Relaxed crystal structures

CsNaSe2 (P63/mmc), relaxed in r2SCAN+rVV10:
{"group": "P6_3/mmc", "cell": {"a": 4.851, "c": 13.787}, "sites": [["Cs", "2a", 0, 0, 0], ["Na", "2c", "1/3", "2/3", 0.25], ["Se", "4f", "1/3", "2/3", 0.6629]]}

CsRbSe2 (Pmc21), relaxed in r2SCAN+rVV10:
{"group": "Pmc2_1", "cell": {"a": 4.558, "b": 10.678, "c": 5.715}, "sites": [["Cs", "2b", 0.5, 0.115, 0.69], ["Rb", "2b", 0.5, 0.3928, 0.3499], ["Se", "2a", 0, 0.1714, 0.1564], ["Se", "2a", 0, 0.3515, 0.8988]]}

CsKSe2 (Pmc21), relaxed in r2SCAN+rVV10:
{"group": "Pmc2_1", "cell": {"a": 4.492, "b": 10.383, "c": 5.665}, "sites": [["Cs", "2b", 0.5, 0.1191, 0.69], ["K", "2b", 0.5, 0.3945, 0.3337], ["Se", "2a", 0, 0.179, 0.1623], ["Se", "2a", 0, 0.3631, 0.8985]]}

CsNaSe2 (Pmc21), relaxed in r2SCAN+rVV10:
{"group": "Pmc2_1", "cell": {"a": 4.381, "b": 9.302, "c": 6.071}, "sites": [["Cs", "2b", 0.5, 0.1336, 0.69], ["Na", "2b", 0.5, 0.4101, 0.239], ["Se", "2a", 0, 0.1938, 0.1758], ["Se", "2a", 0, 0.3921, 0.9137]]}

CsKSe2 (Pmc21), relaxed in r2SCAN+rVV10:
{"group": "Pmc2_1", "cell": {"a": 4.545, "b": 5.849, "c": 10.19}, "sites": [["Cs", "2b", 0.5, 0.4413, 0.86], ["K", "2b", 0.5, 0.0613, 0.1351], ["Se", "2a", 0, 0.9212, 0.901], ["Se", "2a", 0, 0.6719, 0.0913]]}

CsKSe2 (Pmmn), relaxed in r2SCAN+rVV10:
{"group": "Pmmn", "origin": 1, "cell": {"a": 5.141, "b": 6.829, "c": 9.342}, "sites": [["Cs", "2a", 0, 0, 0.9647], ["K", "2a", 0, 0, 0.5384], ["Se", "4e", 0, 0.3242, 0.2711]]}
